Relaxed structures from a DFT study of Ru on Sc's site in ScAl7N8 (Cm)

They can include metastable forms and reference structures, such as a clean host or a free molecule. Learned potentials proposed many of the starting structures, and made any amorphous part.

A periodic cell (Al56N64RuSc7, charge -1, atomic moments summing to 3.4 μB), relaxed in r2SCAN:
128
Lattice="-10.0372 -6.3218 -0.0035 10.0372 -6.3218 0.0035 0.0141 -6.3218 10.9645" pbc="T T T"
Al 0.035 -9.54 0.022
N 1.997 -9.484 0.021
N -7.772 -6.322 0.046
Al -4.997 -6.321 0.032
N -3.028 -6.322 0.016
Al 5.019 -6.322 0.036
N 6.935 -6.322 0.011
N 1.996 -3.16 0.022
Al 0.035 -3.105 0.022
Al -2.436 -11.088 0.925
Al -2.46 -7.93 0.94
Al 2.537 -7.89 0.947
Al 7.601 -7.878 0.929
Al 2.537 -4.754 0.947
Al -2.461 -4.714 0.94
Al 2.583 -11.064 0.967
N -0.585 -10.987 0.986
N -0.575 -8.009 0.978
Al -7.454 -7.902 0.963
N -5.559 -7.832 0.999
N 4.413 -7.808 0.998
N -5.56 -4.811 0.999
N 4.413 -4.835 0.998
N -0.575 -4.635 0.979
N -0.585 -1.657 0.985
N -3.085 -11.084 2.749
Al 0.036 -11.073 2.712
Al -10.001 -7.893 2.709
Al 0.028 -7.933 2.742
Al 5.048 -7.88 2.748
Al 5.049 -4.764 2.748
Al 0.028 -4.712 2.743
N 1.954 -11.048 2.767
N -8.083 -7.918 2.763
Al -4.965 -7.889 2.753
N -3.06 -7.89 2.761
N 1.937 -7.918 2.761
N 6.952 -7.882 2.753
Al -4.966 -4.754 2.753
N -3.06 -4.753 2.761
N 1.937 -4.726 2.761
N -0.618 -9.5 3.537
N -5.629 -6.322 3.545
N -0.618 -3.144 3.538
Al -2.433 -12.644 3.65
Al 2.519 -12.644 3.642
Al -2.499 -9.496 3.631
Al 7.538 -9.47 3.635
Al 2.501 -6.322 3.642
N 4.384 -6.322 3.55
N -0.519 -12.644 3.669
Al -7.455 -9.482 3.658
N -5.535 -9.485 3.664
Al 2.582 -9.484 3.662
N 4.502 -9.481 3.668
Al -2.428 -6.322 3.661
N -0.514 -6.322 3.66
N -2.95 -12.644 5.478
Al 0.036 -12.644 5.503
N 1.992 -12.643 5.502
Sc 5.021 -12.643 5.486
N -7.966 -9.486 5.48
Al -4.977 -9.485 5.508
N -3.024 -9.484 5.494
Sc -0.003 -9.485 5.473
N 2.071 -9.479 5.484
Al 5.06 -9.48 5.512
N 7.013 -9.481 5.498
Sc 10.034 -9.481 5.476
N -2.943 -6.322 5.485
Al 0.038 -6.322 5.516
N 1.993 -6.322 5.499
Sc 5.018 -6.322 5.479
Al -2.459 -14.208 6.424
Al 2.553 -14.242 6.427
Al -7.482 -11.05 6.429
Al -2.459 -11.079 6.424
Al 7.583 -11.077 6.436
Al 2.553 -11.045 6.427
Al -2.454 -7.889 6.432
Al 2.556 -7.915 6.433
N -0.577 -14.128 6.467
N -0.577 -11.159 6.466
N -5.595 -10.969 6.467
N 4.435 -10.967 6.467
N -5.602 -7.998 6.463
N 4.442 -7.995 6.47
N -0.571 -7.816 6.47
N -0.571 -4.829 6.47
Al -4.98 -14.24 8.228
N -3.072 -14.24 8.233
Al 0.029 -14.21 8.229
N 1.94 -14.211 8.238
N -8.085 -11.079 8.235
Al 0.029 -11.077 8.229
N 1.94 -11.077 8.238
Al -4.98 -11.047 8.228
N -3.071 -11.047 8.233
Al 5.042 -11.038 8.229
N 6.94 -11.041 8.235
Al -4.995 -7.926 8.225
N -3.097 -7.925 8.231
N 1.952 -7.887 8.239
Al -10 -11.09 8.251
Al 0.037 -7.875 8.254
N -0.714 -6.322 8.948
N -0.623 -12.644 9.021
N -5.645 -9.487 9.023
N 4.392 -9.478 9.027
Al -2.431 -15.809 9.137
N -0.519 -15.799 9.135
Al 2.51 -15.81 9.13
N -5.517 -12.643 9.133
Al -2.509 -12.644 9.122
Al 2.576 -12.644 9.141
N 4.488 -12.643 9.139
Al 7.488 -12.644 9.139
Al -2.431 -9.478 9.137
N -0.519 -9.488 9.135
Al 2.51 -9.477 9.131
Al -7.452 -12.644 9.157
Ru -9.814 -12.644 10.771
N -2.934 -15.818 10.959
Sc 5.036 -15.786 10.962
Sc -0.005 -12.644 10.96
N 2.067 -12.644 10.964
N -2.935 -9.469 10.959
Sc 5.037 -9.501 10.962

A periodic cell (Al56N64RuSc7, charge +1), relaxed in r2SCAN:
128
Lattice="-10.0372 -6.3218 -0.0035 10.0372 -6.3218 0.0035 0.0141 -6.3218 10.9645" pbc="T T T"
Sc -5.029 -9.471 -0.001
N -2.947 -9.487 0.002
Al 0.068 -9.471 0.001
N 1.996 -9.481 0.013
N -8.108 -6.322 0.006
Al -4.971 -6.322 0.029
N -3.023 -6.322 0.019
Sc -0.006 -6.322 0.004
N 2.07 -6.322 0.001
Al 5.046 -6.322 0.026
N 7.031 -6.322 0.018
Sc -5.03 -3.172 -0.001
N -2.947 -3.157 0.002
Al 0.068 -3.173 0
N 1.996 -3.162 0.013
Al 2.521 -11.078 0.949
Al -2.489 -11.048 0.944
Al -7.516 -7.887 0.945
Al -2.458 -7.92 0.945
Al 2.563 -7.884 0.948
Al 7.548 -7.917 0.948
Al 2.563 -4.759 0.948
Al -2.458 -4.724 0.945
N -0.558 -11.014 0.959
N -0.574 -8.021 0.981
N -5.633 -7.791 0.979
N 4.45 -7.81 0.986
N -5.632 -4.853 0.978
N 4.45 -4.833 0.985
N -0.574 -4.622 0.982
N -0.558 -1.629 0.958
Al -4.982 -11.082 2.746
Al -4.994 -7.88 2.741
N -3.081 -7.889 2.748
Al 0.043 -7.925 2.742
Al 5.055 -7.883 2.75
Al -4.994 -4.764 2.741
N -3.081 -4.756 2.747
Al 0.043 -4.718 2.743
N -3.068 -11.081 2.75
Al 0.061 -11.061 2.768
N 1.948 -11.049 2.762
Al -9.976 -7.904 2.765
N -8.09 -7.917 2.758
N 1.949 -7.917 2.756
N 6.969 -7.885 2.754
N 1.949 -4.727 2.756
N -0.623 -9.498 3.519
N -5.638 -6.322 3.547
N 4.403 -6.322 3.545
N -0.622 -3.146 3.519
Al 2.524 -12.644 3.647
Al -2.51 -9.482 3.633
Al 7.527 -9.484 3.637
Al 2.52 -6.322 3.642
Al -2.432 -12.644 3.659
N -0.513 -12.644 3.66
Al -7.445 -9.486 3.658
N -5.529 -9.483 3.659
Al 2.593 -9.479 3.662
N 4.509 -9.482 3.662
Al -2.434 -6.322 3.65
N -0.511 -6.322 3.658
N -2.936 -12.644 5.479
Al 0.05 -12.644 5.516
N 2.001 -12.644 5.499
N -7.97 -9.485 5.478
Al -4.968 -9.483 5.509
N -3.01 -9.48 5.494
Sc -0.005 -9.478 5.475
N 2.067 -9.48 5.481
Al 5.07 -9.483 5.512
N 7.027 -9.485 5.497
Sc -5.011 -6.322 5.479
N -2.938 -6.322 5.476
Al 0.049 -6.322 5.514
N 1.999 -6.322 5.498
Sc 5.026 -6.322 5.482
Sc -0.005 -3.166 5.475
Al -2.455 -14.209 6.428
Al 2.567 -14.24 6.426
Al -2.455 -11.078 6.428
Al 7.581 -11.081 6.429
Al -7.468 -11.048 6.421
Al 2.566 -11.047 6.425
Al -2.456 -7.884 6.425
Al 2.569 -7.917 6.424
N -0.568 -14.134 6.47
N -0.568 -11.153 6.47
N -5.587 -10.969 6.471
N 4.451 -10.967 6.472
N -5.586 -7.998 6.469
N 4.45 -7.996 6.473
N -0.571 -7.798 6.495
N -0.57 -4.845 6.494
Al -4.981 -14.239 8.232
N -3.068 -14.236 8.242
Al 0.052 -14.201 8.228
N 1.959 -14.212 8.239
Al -9.966 -11.053 8.23
N -8.08 -11.076 8.238
N -3.068 -11.053 8.242
Al 0.053 -11.087 8.228
N 1.959 -11.076 8.239
N 6.978 -11.052 8.243
Al -4.981 -11.048 8.233
Al 5.064 -11.043 8.23
Al -4.973 -7.922 8.227
N -3.059 -7.914 8.239
Al 0.071 -7.913 8.233
N 1.958 -7.89 8.241
N -0.606 -12.644 9.032
N -5.624 -9.481 9.028
N 4.413 -9.484 9.032
Al -2.428 -15.803 9.139
N -0.506 -15.804 9.145
Al 2.535 -15.801 9.12
Al -7.475 -12.644 9.143
Al -2.49 -12.644 9.124
Al 2.596 -12.644 9.14
N 4.52 -12.644 9.146
Al 7.509 -12.644 9.124
Al -2.428 -9.485 9.139
N -0.506 -9.484 9.144
Al 2.535 -9.487 9.12
N -0.595 -6.322 9.081
N -5.554 -12.644 9.163
Ru 9.929 -12.644 10.962

A periodic cell (Al56N64RuSc7, charge +3, atomic moments summing to 1.7 μB), relaxed in r2SCAN:
128
Lattice="-10.0372 -6.3218 -0.0035 10.0372 -6.3218 0.0035 0.0141 -6.3218 10.9645" pbc="T T T"
N -2.929 -9.498 0.005
N 1.982 -9.488 0.012
N -8.164 -6.322 0.002
Al -4.96 -6.322 0.025
N -3.018 -6.322 0.02
Sc -0.007 -6.322 0.01
N 2.068 -6.322 0
Al 4.999 -6.322 0.023
N 6.985 -6.322 0.019
Ru 10.002 -6.322 0.004
N 1.982 -3.156 0.012
N -2.93 -3.146 0.005
Al -2.563 -11.066 0.942
N -0.54 -11.096 0.912
Al 7.474 -7.9 0.945
N -0.541 -1.549 0.912
Al 2.544 -11.02 0.982
N -0.573 -8.034 0.982
Al -7.493 -7.945 0.979
Al -2.458 -7.921 0.95
Al 2.558 -7.88 0.953
N -5.641 -7.785 0.974
N 4.444 -7.822 0.985
N -5.641 -4.858 0.973
Al 2.558 -4.763 0.953
N 4.444 -4.821 0.984
Al -2.458 -4.723 0.95
N -0.573 -4.609 0.982
N -3.071 -11.084 2.748
Al -4.993 -7.879 2.746
N -3.084 -7.89 2.744
Al 0.044 -7.924 2.746
Al -4.993 -4.764 2.745
N -3.084 -4.754 2.744
Al 0.044 -4.72 2.746
Al 0.058 -14.218 2.813
Al -4.997 -11.08 2.752
Al 0.058 -11.07 2.813
N 1.933 -11.052 2.758
N -8.104 -7.913 2.754
N 1.945 -7.918 2.756
Al 5.04 -7.885 2.756
N 6.966 -7.882 2.751
N 1.945 -4.725 2.756
N -0.633 -9.506 3.502
N -5.644 -6.322 3.539
N 4.396 -6.322 3.544
N -0.633 -3.139 3.502
Al -2.523 -9.481 3.633
Al 7.514 -9.486 3.637
Al 2.512 -6.322 3.644
Al -2.448 -12.644 3.67
N -0.526 -12.644 3.663
Al 2.526 -12.644 3.655
Al -7.451 -9.494 3.668
N -5.537 -9.48 3.658
Al 2.586 -9.471 3.671
N 4.501 -9.485 3.661
Al -2.443 -6.322 3.652
N -0.518 -6.322 3.659
N -2.946 -12.643 5.483
Al 0.046 -12.644 5.527
N 1.992 -12.644 5.495
Sc 5.018 -12.643 5.481
N -7.992 -9.483 5.477
Al -4.971 -9.481 5.509
N -3.009 -9.48 5.494
Sc -0.029 -9.469 5.471
N 2.044 -9.482 5.481
Al 5.066 -9.484 5.513
N 7.028 -9.486 5.497
Sc 10.009 -9.496 5.476
N -2.944 -6.322 5.477
Al 0.048 -6.322 5.514
N 1.993 -6.322 5.501
Sc 5.016 -6.322 5.484
Al -2.461 -14.208 6.427
Al 2.558 -14.241 6.423
Al -2.46 -11.079 6.427
Al 7.568 -11.084 6.428
Al -7.473 -11.044 6.408
Al 2.558 -11.045 6.423
Al -2.469 -7.881 6.425
Al 2.563 -7.921 6.411
N -0.572 -14.139 6.467
N -0.571 -11.147 6.466
N -5.595 -10.967 6.472
N 4.444 -10.966 6.471
N -5.593 -7.999 6.467
N 4.442 -7.998 6.475
N -0.58 -7.787 6.512
N -0.58 -4.856 6.512
Al 0.077 -17.333 8.221
Al -4.978 -14.245 8.227
N -3.071 -14.235 8.243
Al 0.051 -14.191 8.22
N 1.953 -14.212 8.24
N -8.085 -11.075 8.242
N -3.071 -11.053 8.244
Al 0.051 -11.096 8.22
N 1.953 -11.075 8.24
N 6.981 -11.054 8.25
Al -4.978 -11.042 8.227
Al 5.052 -11.042 8.225
Al 0.077 -7.955 8.22
Al -4.985 -7.923 8.221
N -3.056 -7.912 8.247
N 1.952 -7.891 8.245
N -0.605 -12.644 9.04
N -5.624 -9.481 9.033
N 4.413 -9.484 9.037
Al -2.433 -15.796 9.133
N -0.512 -15.8 9.142
Al 2.54 -15.792 9.116
Al -7.444 -12.644 9.067
Al -2.49 -12.644 9.122
Al 2.591 -12.644 9.134
N 4.517 -12.643 9.14
Al 7.431 -12.643 9.14
Al -2.433 -9.491 9.134
N -0.513 -9.488 9.141
Al 2.541 -9.495 9.115
N -5.558 -12.643 9.165
N -0.566 -6.322 9.18
Al 0.084 -15.762 10.934
Al 0.084 -9.525 10.934
Sc -5.006 -15.788 10.96
Sc -5.006 -9.498 10.96

A periodic cell (Al56N64RuSc7, charge -3, atomic moments summing to 1.6 μB), relaxed in r2SCAN:
128
Lattice="-10.0372 -6.3218 -0.0035 10.0372 -6.3218 0.0035 0.0141 -6.3218 10.9645" pbc="T T T"
Al 0.031 -9.594 0.025
N 1.999 -9.446 0.01
Ru -9.403 -6.313 0.013
Al -5.306 -6.323 0.017
N -3.06 -6.323 0.017
Sc -0.056 -6.324 0.001
N 2.033 -6.321 0.001
Al 5.007 -6.322 0.038
N 6.898 -6.322 0.016
N 1.992 -3.196 0.01
Al 0.025 -3.058 0.027
Al -2.455 -11.095 0.913
Al 2.507 -11.073 0.945
Al -7.526 -7.897 0.944
Al -2.494 -7.92 0.925
Al 2.524 -7.883 0.946
Al 7.585 -7.871 0.916
Al 2.523 -4.759 0.945
Al -2.497 -4.726 0.925
N -0.645 -11.003 0.981
N -0.593 -8.023 0.975
N -5.575 -7.891 1.041
N 4.399 -7.798 1.007
N -5.576 -4.756 1.039
N 4.398 -4.844 1.006
N -0.595 -4.625 0.977
N -0.64 -1.641 0.977
Al 0.05 -11.105 2.662
Al -9.99 -7.863 2.659
Al 0.016 -7.944 2.733
Al 5.045 -7.881 2.749
Al 5.044 -4.763 2.749
Al 0.015 -4.703 2.734
N -3.097 -11.086 2.756
N 1.965 -11.033 2.797
N -8.073 -7.932 2.791
Al -4.965 -7.897 2.761
N -3.058 -7.892 2.771
N 1.929 -7.917 2.764
N 6.941 -7.881 2.76
N -3.059 -4.753 2.771
Al -4.966 -4.748 2.76
N 1.929 -4.727 2.764
N -0.607 -9.513 3.54
N -0.608 -3.133 3.54
Al -2.425 -12.644 3.643
Al 2.523 -12.644 3.635
Al -2.484 -9.501 3.625
Al 7.552 -9.467 3.628
N -5.621 -6.322 3.557
Al 2.494 -6.322 3.639
N 4.377 -6.322 3.553
N -0.517 -12.645 3.674
Al -7.453 -9.484 3.661
N -5.532 -9.492 3.677
Al 2.585 -9.482 3.664
N 4.506 -9.474 3.68
Al -2.422 -6.323 3.662
N -0.509 -6.323 3.666
N -2.939 -12.644 5.479
Al 0.044 -12.645 5.498
N 2.001 -12.644 5.502
N -7.963 -9.48 5.478
Al -4.962 -9.478 5.504
N -3.008 -9.478 5.497
Sc 0.001 -9.48 5.479
N 2.075 -9.485 5.481
Al 5.075 -9.488 5.508
N 7.029 -9.489 5.5
Sc -5.005 -6.322 5.487
N -2.933 -6.322 5.491
Al 0.04 -6.322 5.535
N 2 -6.322 5.495
Sc 5.026 -6.322 5.478
Sc 0.001 -3.166 5.48
Al -2.448 -14.211 6.427
Al 2.554 -14.239 6.428
Al -2.448 -11.078 6.427
Al -7.472 -11.04 6.411
N -5.583 -10.96 6.444
Al 2.554 -11.047 6.428
N 4.453 -8.006 6.448
Al 2.564 -7.926 6.416
N -0.568 -14.128 6.468
N -0.568 -11.161 6.467
Al 7.603 -11.083 6.456
N 4.44 -10.97 6.471
N -5.597 -7.995 6.467
Al -2.436 -7.883 6.452
N -0.559 -7.812 6.497
N -0.558 -4.833 6.499
N -3.063 -14.253 8.226
Al 0.023 -14.214 8.239
N 1.936 -14.209 8.235
N -8.077 -11.056 8.19
Al 0.023 -11.075 8.239
N 1.936 -11.078 8.234
N 6.941 -11.052 8.244
Al -4.97 -11.039 8.208
N -3.062 -11.036 8.226
Al 5.046 -11.045 8.238
Al -4.99 -7.92 8.234
N -3.096 -7.914 8.241
N 1.958 -7.909 8.194
Al 5.067 -7.927 8.211
Al -9.99 -11.136 8.329
Al 0.043 -7.833 8.328
N -5.492 -12.644 9.028
N -0.641 -12.644 9.017
N -5.646 -9.487 9.01
N 4.389 -9.479 9.014
Al -2.429 -15.818 9.146
N -0.52 -15.801 9.139
Al 2.508 -15.813 9.123
Al -7.469 -12.644 9.081
Al -2.545 -12.645 9.142
Al 2.556 -12.643 9.143
N 4.466 -12.644 9.143
Al -2.431 -9.471 9.146
N -0.521 -9.488 9.139
Al 2.505 -9.473 9.124
N -0.679 -6.324 9.065
Al 7.547 -12.644 9.178
N -7.344 -12.65 10.912
N -2.967 -15.818 10.954
Sc 5.006 -15.786 10.965
N -2.968 -9.471 10.955
Sc 5.01 -9.503 10.964

A periodic cell (Al56N64RuSc7, charge -2, atomic moments summing to 2.5 μB), relaxed in r2SCAN:
128
Lattice="-10.0372 -6.3218 -0.0035 10.0372 -6.3218 0.0035 0.0141 -6.3218 10.9645" pbc="T T T"
Al 0.026 -9.55 0.027
N 1.991 -9.472 0.013
Al -5.147 -6.322 0.023
N -3.068 -6.322 0.015
Al 5.024 -6.321 0.036
N 6.931 -6.322 0.018
N 1.99 -3.172 0.013
Al 0.026 -3.095 0.027
Al -2.444 -11.084 0.922
Al 2.552 -11.076 0.939
Al -7.487 -7.888 0.936
Al -2.485 -7.919 0.932
Al 2.533 -7.89 0.944
Al 7.593 -7.882 0.926
Al 2.533 -4.753 0.944
Al -2.485 -4.725 0.932
N -0.617 -10.965 1.002
N -0.59 -8.006 0.979
N -5.561 -7.865 1.019
N 4.41 -7.802 1.001
N -5.56 -4.778 1.019
N 4.41 -4.84 1
N -0.59 -4.639 0.98
N -0.618 -1.68 1.003
Al 0.041 -11.079 2.701
Al -9.997 -7.888 2.698
Al 0.022 -7.934 2.738
Al 5.048 -7.882 2.748
Al 5.049 -4.762 2.748
Al 0.021 -4.71 2.739
N -3.088 -11.083 2.755
N 1.958 -11.046 2.765
N -8.079 -7.919 2.762
Al -4.963 -7.893 2.756
N -3.058 -7.89 2.768
N 1.934 -7.918 2.76
N 6.949 -7.883 2.759
Al -4.963 -4.75 2.756
N -3.058 -4.754 2.768
N 1.934 -4.725 2.76
N -0.61 -9.499 3.548
N -5.624 -6.322 3.549
N 4.384 -6.322 3.549
N -0.61 -3.145 3.549
Al -2.429 -12.643 3.648
Al 2.524 -12.644 3.632
Al -2.489 -9.495 3.632
Al 7.548 -9.471 3.635
Al 2.5 -6.322 3.639
N -0.517 -12.644 3.674
Al -7.453 -9.479 3.653
N -5.533 -9.487 3.67
Al 2.584 -9.486 3.657
N 4.505 -9.478 3.673
Al -2.42 -6.322 3.662
N -0.507 -6.322 3.666
N -2.943 -12.643 5.48
Al 0.045 -12.644 5.503
N 2.002 -12.643 5.497
N -7.959 -9.48 5.476
Al -4.967 -9.48 5.506
N -3.014 -9.48 5.497
Sc 0.005 -9.482 5.482
N 2.079 -9.485 5.48
Al 5.07 -9.485 5.509
N 7.023 -9.485 5.501
Sc -5.006 -6.321 5.483
N -2.934 -6.322 5.489
Al 0.042 -6.322 5.527
N 2 -6.322 5.498
Sc 5.022 -6.322 5.479
Sc 0.005 -3.162 5.483
Al -2.45 -14.209 6.427
Al 2.56 -14.238 6.428
Al -2.45 -11.078 6.427
Al 7.598 -11.08 6.448
Al -7.474 -11.044 6.421
Al 2.56 -11.048 6.428
Al -2.439 -7.885 6.444
Al 2.563 -7.921 6.425
N -0.57 -14.126 6.47
N -0.569 -11.161 6.469
N -5.587 -10.963 6.455
N 4.444 -10.97 6.471
N -5.593 -7.994 6.467
N 4.45 -8.002 6.458
N -0.56 -7.814 6.485
N -0.56 -4.83 6.485
N -3.063 -14.248 8.229
Al 0.029 -14.209 8.236
N 1.942 -14.21 8.236
N -8.079 -11.07 8.216
Al 0.029 -11.078 8.236
N 1.942 -11.077 8.236
N 6.953 -11.051 8.244
Al -4.97 -11.041 8.216
N -3.063 -11.04 8.23
Al 5.054 -11.046 8.235
Al -4.983 -7.919 8.232
N -3.085 -7.915 8.24
N 1.958 -7.895 8.22
Al 5.068 -7.925 8.219
Al -9.993 -11.114 8.29
Al 0.044 -7.852 8.293
N -0.635 -12.644 9.022
N -5.641 -9.485 9.015
N 4.396 -9.481 9.019
N -0.659 -6.322 9.017
Al -2.425 -15.813 9.141
N -0.515 -15.798 9.138
Al 2.512 -15.813 9.125
Al -7.446 -12.644 9.117
N -5.494 -12.644 9.073
Al -2.532 -12.644 9.134
Al 2.573 -12.644 9.14
N 4.483 -12.644 9.143
Al -2.425 -9.474 9.142
N -0.515 -9.489 9.139
Al 2.512 -9.475 9.126
Al 7.552 -12.644 9.164
N -7.513 -12.643 10.943
N -2.948 -15.816 10.956
Sc 5.027 -15.785 10.962
Ru -9.648 -12.645 10.952
Sc -0.018 -12.644 10.962
N 2.063 -12.644 10.963
N -2.949 -9.472 10.956
Sc 5.027 -9.502 10.962

A periodic cell (Al56N64RuSc7, atomic moments summing to 0.8 μB), relaxed in r2SCAN:
128
Lattice="-10.0372 -6.3218 -0.0035 10.0372 -6.3218 0.0035 0.0141 -6.3218 10.9645" pbc="T T T"
Sc -5.029 -9.471 0.004
N -2.949 -9.492 0.006
Al 0.055 -9.509 0.026
N 1.993 -9.483 0.016
Al -4.983 -6.322 0.03
N -3.029 -6.322 0.022
Sc -0.005 -6.322 0.014
N 2.068 -6.322 0.003
Al 5.068 -6.322 0.024
N 7.053 -6.322 0.005
Sc -5.03 -3.172 0.004
N -2.95 -3.153 0.005
N 1.992 -3.16 0.016
Al 0.054 -3.135 0.025
Al 2.501 -11.096 0.942
Al -7.537 -7.868 0.938
Al -2.458 -7.923 0.945
Al 2.561 -7.888 0.943
Al 2.561 -4.754 0.944
Al -2.458 -4.72 0.944
Al -2.448 -11.054 0.954
N -0.558 -10.997 1.025
N -0.576 -8.019 0.983
Al 7.588 -7.912 0.958
N -5.637 -7.793 0.982
N 4.449 -7.806 0.984
N -5.637 -4.851 0.982
N 4.449 -4.837 0.984
N -0.577 -4.624 0.983
N -0.558 -1.646 1.024
Al -4.982 -11.084 2.745
Al -4.997 -7.88 2.741
N -3.083 -7.891 2.749
Al 0.038 -7.931 2.744
Al 5.055 -7.881 2.748
Al -4.997 -4.763 2.74
N -3.083 -4.753 2.749
Al 0.038 -4.712 2.744
N -3.076 -11.084 2.758
Al 0.054 -11.07 2.77
N 1.951 -11.052 2.771
Al -9.983 -7.895 2.765
N -8.087 -7.913 2.767
N 1.947 -7.918 2.754
N 6.962 -7.883 2.762
N 1.947 -4.725 2.754
N -0.624 -9.493 3.538
N 4.394 -6.322 3.544
N -0.624 -3.151 3.538
Al -2.508 -9.486 3.638
Al 7.53 -9.48 3.642
N -5.636 -6.322 3.552
Al -2.436 -6.322 3.65
N -0.514 -6.321 3.648
Al 2.512 -6.322 3.64
Al -2.431 -12.644 3.667
N -0.516 -12.644 3.693
Al 2.52 -12.644 3.65
Al -7.448 -9.481 3.655
N -5.532 -9.484 3.657
Al 2.59 -9.484 3.658
N 4.506 -9.481 3.66
Sc 0.003 -15.795 5.474
N -2.947 -12.644 5.489
Al 0.043 -12.644 5.532
N 1.998 -12.644 5.508
N -7.961 -9.481 5.477
Al -4.974 -9.484 5.508
N -3.022 -9.487 5.496
Sc 0.003 -9.493 5.473
N 2.077 -9.485 5.481
Al 5.063 -9.482 5.511
N 7.016 -9.48 5.499
Sc -5.01 -6.322 5.484
N -2.938 -6.322 5.477
Al 0.043 -6.322 5.504
N 1.998 -6.322 5.496
Sc 5.02 -6.322 5.48
Al -2.46 -14.209 6.435
Al 2.566 -14.24 6.432
Al -2.46 -11.079 6.435
Al 7.586 -11.075 6.424
Al -7.471 -11.047 6.42
Al 2.566 -11.048 6.432
Al -2.451 -7.891 6.42
Al 2.567 -7.918 6.423
N -0.575 -14.132 6.487
N -0.575 -11.156 6.487
N -5.588 -10.97 6.471
N 4.449 -10.967 6.475
N -5.588 -7.998 6.471
N 4.45 -7.995 6.474
N -0.569 -7.817 6.456
N -0.568 -4.827 6.457
Al -4.986 -14.238 8.236
N -3.073 -14.237 8.249
Al 0.045 -14.207 8.243
N 1.955 -14.21 8.245
Al -9.97 -11.065 8.209
N -8.076 -11.07 8.227
N -3.073 -11.051 8.249
Al 0.046 -11.081 8.242
N 1.955 -11.078 8.244
Al -4.986 -11.049 8.237
Al 5.066 -11.042 8.233
N 6.973 -11.046 8.235
Al -4.972 -7.924 8.229
N -3.065 -7.92 8.231
Al 0.068 -7.901 8.212
N 1.962 -7.896 8.231
N -0.605 -6.323 8.935
N -0.61 -12.644 9.043
N -5.628 -9.48 9.032
N 4.409 -9.485 9.036
Al -2.425 -15.808 9.145
N -0.507 -15.812 9.148
Al 2.527 -15.805 9.126
Al -7.492 -12.644 9.148
Al -2.494 -12.644 9.131
Al 2.597 -12.644 9.145
N 4.52 -12.644 9.147
Al 7.545 -12.644 9.099
Al -2.425 -9.48 9.144
N -0.507 -9.476 9.147
Al 2.527 -9.482 9.127
N -5.556 -12.643 9.159
Ru 9.89 -12.643 10.887
N -8.078 -12.643 10.953

A periodic cell (Al56N64RuSc7, charge +2, atomic moments summing to 0.9 μB), relaxed in r2SCAN:
128
Lattice="-10.0372 -6.3218 -0.0035 10.0372 -6.3218 0.0035 0.0141 -6.3218 10.9645" pbc="T T T"
N -2.939 -9.493 0
N 1.996 -9.484 0.009
N -8.138 -6.322 0.002
Al -4.967 -6.322 0.024
N -3.02 -6.322 0.013
Sc -0.004 -6.322 0.006
Al 5.022 -6.322 0.025
N 7.006 -6.322 0.021
Ru 9.954 -6.324 0.045
N -2.938 -3.15 0
N 1.996 -3.161 0.009
Al -2.529 -11.057 0.942
N -0.542 -11.039 0.915
Al -2.457 -7.921 0.944
Al 2.561 -7.882 0.947
Al 7.507 -7.909 0.945
Al 2.561 -4.762 0.948
Al -2.457 -4.723 0.944
N -0.539 -1.605 0.917
Al 2.532 -11.055 0.964
N -0.572 -8.024 0.979
Al -7.505 -7.911 0.961
N -5.637 -7.789 0.975
N 4.447 -7.817 0.986
N -5.637 -4.855 0.974
N 4.447 -4.827 0.985
N -0.572 -4.62 0.979
Al -4.99 -11.081 2.75
N -3.07 -11.08 2.748
Al -4.99 -7.878 2.74
N -3.079 -7.89 2.744
Al 0.047 -7.923 2.742
Al -4.99 -4.765 2.74
N -3.079 -4.755 2.744
Al 0.047 -4.721 2.743
Al 0.054 -11.06 2.788
N 1.936 -11.049 2.758
Al -9.982 -7.905 2.787
N -8.1 -7.917 2.754
N 1.95 -7.918 2.753
Al 5.047 -7.885 2.753
N 6.968 -7.886 2.751
N 1.95 -4.726 2.753
N -0.628 -9.498 3.51
N -5.644 -6.322 3.538
N 4.398 -6.322 3.544
N -0.628 -3.146 3.511
Al 2.521 -12.644 3.648
Al -2.516 -9.481 3.635
Al 7.521 -9.486 3.639
Al 2.513 -6.322 3.642
Al -2.442 -12.644 3.661
N -0.522 -12.643 3.651
Al -7.451 -9.491 3.663
N -5.535 -9.479 3.655
Al 2.586 -9.475 3.666
N 4.502 -9.486 3.658
Al -2.441 -6.322 3.654
N -0.518 -6.322 3.657
N -2.944 -12.644 5.477
Al 0.046 -12.643 5.514
N 1.994 -12.644 5.495
N -7.981 -9.483 5.478
Al -4.97 -9.481 5.506
N -3.011 -9.481 5.495
Sc -0.018 -9.466 5.473
N 2.056 -9.483 5.481
Al 5.067 -9.485 5.509
N 7.027 -9.484 5.498
Sc -5.016 -6.322 5.475
N -2.94 -6.322 5.48
Al 0.052 -6.322 5.514
N 1.999 -6.322 5.499
Sc 5.02 -6.322 5.482
Sc -0.017 -3.177 5.474
Al -2.455 -14.206 6.425
Al 2.564 -14.24 6.424
Al -2.455 -11.081 6.425
Al 7.578 -11.081 6.431
Al -7.471 -11.046 6.415
Al 2.563 -11.047 6.424
Al -2.46 -7.884 6.428
Al 2.566 -7.92 6.419
N -0.567 -14.138 6.46
N -0.567 -11.149 6.46
N -5.59 -10.967 6.469
N 4.448 -10.968 6.469
N -5.588 -7.997 6.465
N 4.447 -7.998 6.472
N -0.573 -7.791 6.506
N -0.573 -4.853 6.506
Al -4.981 -14.241 8.228
N -3.071 -14.237 8.239
Al 0.049 -14.198 8.218
N 1.954 -14.21 8.237
N -8.079 -11.074 8.239
N -3.071 -11.051 8.239
Al 0.049 -11.09 8.217
N 1.953 -11.078 8.237
N 6.976 -11.054 8.246
Al -9.962 -11.047 8.232
Al -4.981 -11.047 8.229
Al 5.058 -11.044 8.226
Al -4.979 -7.921 8.222
N -3.061 -7.912 8.243
Al 0.074 -7.918 8.236
N 1.957 -7.893 8.242
N -0.604 -12.644 9.033
N -5.623 -9.481 9.028
N 4.414 -9.485 9.032
Al -2.427 -15.801 9.132
N -0.506 -15.801 9.137
Al 2.539 -15.796 9.114
Al -7.466 -12.645 9.109
Al -2.489 -12.644 9.115
Al 2.598 -12.644 9.133
N 4.52 -12.644 9.144
Al 7.486 -12.644 9.135
Al -2.427 -9.486 9.132
N -0.506 -9.486 9.137
Al 2.539 -9.492 9.114
N -0.592 -6.319 9.148
N -5.557 -12.644 9.162
Al 0.09 -15.77 10.939
Al 0.09 -9.519 10.938
Sc -5.012 -15.79 10.961
N 2.084 -12.644 10.96
Sc -5.012 -9.498 10.961
